Relaxed structures: Fm-3m TiN(100) on Fd-3m C(111)

3 cells of TiN(100) on 5 of C(111), with [001] along [1-21]; the film is strained by +3.0% and −0.9% in the plane and −0.1% along its normal. The learned potential PET-MAD placed the film on the substrate, for up to three pairs of terminations. DFT then relaxed up to 6 Å on each side of the interface, with the rest of the substrate held and the rest of the film rigid, and the same atoms of each slab alone.

The slab of Fd-3m C(111) alone (70 C and 5 H atoms), relaxed in r2SCAN+rVV10:
75
Lattice="0 4.3586 0 -6.2911 -2.1793 0 0 0 28" pbc="T T F"
H -5.031 -1.453 7.023
H -6.29 0.726 7.023
H -3.773 0.726 7.023
H -1.257 0.726 7.023
H -2.515 2.905 7.023
C -5.032 -1.453 8.123
C -3.774 0.726 8.123
C -1.258 0.726 8.123
C -2.516 2.905 8.123
C 0 2.905 8.123
C -6.29 -0.727 8.607
C -3.774 -0.727 8.607
C -5.032 1.452 8.607
C -2.516 1.452 8.607
C -1.258 3.631 8.607
C -3.775 -0.727 10.149
C -5.033 1.452 10.149
C -2.516 1.452 10.149
C 0 1.452 10.149
C -1.258 3.632 10.149
C -5.033 0 10.662
C -2.516 0 10.662
C -3.774 2.179 10.662
C -1.258 2.179 10.662
C 0 4.358 10.662
C -5.033 0 12.199
C -2.517 0 12.199
C 0 0 12.199
C -3.775 2.179 12.199
C -1.258 2.179 12.199
C -5.033 -1.453 12.713
C -3.775 0.726 12.713
C -1.258 0.726 12.713
C -2.517 2.906 12.713
C 0 2.906 12.713
C -5.033 -1.453 14.254
C -3.775 0.726 14.254
C -1.258 0.726 14.254
C -2.517 2.906 14.254
C 0 2.906 14.254
C -3.775 -0.726 14.768
C -5.033 1.453 14.768
C -2.517 1.453 14.768
C 0 1.453 14.768
C -1.258 3.632 14.768
C -3.775 -0.726 16.309
C -5.033 1.453 16.309
C -2.517 1.453 16.309
C 0 1.453 16.309
C -1.258 3.632 16.309
C -5.033 0 16.822
C -2.517 0 16.822
C 0 0 16.822
C -3.775 2.179 16.822
C -1.258 2.179 16.822
C -5.029 -0.005 18.379
C -2.512 -0.003 18.379
C -6.29 2.175 18.379
C -3.772 2.176 18.38
C -1.254 2.179 18.379
C -5.032 -1.458 18.861
C -6.286 0.722 18.863
C -3.771 0.723 18.862
C -1.255 0.725 18.861
C -2.514 2.902 18.861
C -5.03 -1.458 20.549
C -6.288 0.721 20.549
C -3.773 0.721 20.55
C -1.257 0.721 20.547
C -2.514 2.9 20.549
C -6.289 -0.733 20.814
C -3.772 -0.733 20.815
C -5.03 1.447 20.816
C -2.515 1.446 20.815
C -1.255 3.626 20.814

The strained slab of Fm-3m TiN(100) alone (18 N and 18 Ti atoms), relaxed in r2SCAN+rVV10:
36
Lattice="0 4.3586 0 -6.2911 -2.1793 0 0 0 24" pbc="T T F"
N -2.131 0.486 6.706
N -4.228 2.665 6.706
N -0.034 2.665 6.706
Ti -4.229 0.486 6.87
Ti -0.035 0.485 6.87
Ti -2.131 2.664 6.87
N -4.228 0.486 8.836
N -0.034 0.486 8.836
N -2.131 2.665 8.836
Ti -2.131 0.486 8.88
Ti -4.228 2.665 8.88
Ti -0.034 2.665 8.88
Ti -4.228 0.486 10.929
Ti -0.034 0.485 10.929
Ti -2.131 2.666 10.929
N -2.131 0.486 10.977
N -4.228 2.665 10.977
N -0.034 2.664 10.977
N -4.227 0.486 13.04
N -0.033 0.486 13.04
N -2.13 2.666 13.04
Ti -2.132 0.487 13.068
Ti -4.229 2.666 13.068
Ti -0.035 2.666 13.068
Ti -4.229 0.485 15.143
Ti -0.035 0.485 15.143
Ti -2.132 2.665 15.143
N -2.131 0.485 15.163
N -4.228 2.664 15.163
N -0.034 2.664 15.163
Ti -2.13 0.484 17.135
Ti -4.227 2.663 17.135
Ti -0.033 2.663 17.135
N -4.226 0.488 17.308
N -0.032 0.488 17.308
N -2.13 2.667 17.308
